Relaxed crystal structures

LaFe2Co2 (I4/mmm), relaxed in PBE:
{"group": "I4/mmm", "cell": {"a": 4.011, "c": 10.015}, "sites": [["La", "2a", 0, 0, 0], ["Fe", "4d", 0, 0.5, 0.25], ["Co", "4e", 0, 0, 0.379]]}

MnCo2Ge2 (I4/mmm), relaxed in PBE:
{"group": "I4/mmm", "cell": {"a": 3.791, "c": 10.014}, "sites": [["Mn", "2a", 0, 0, 0], ["Co", "4d", 0, 0.5, 0.25], ["Ge", "4e", 0, 0, 0.3798]]}
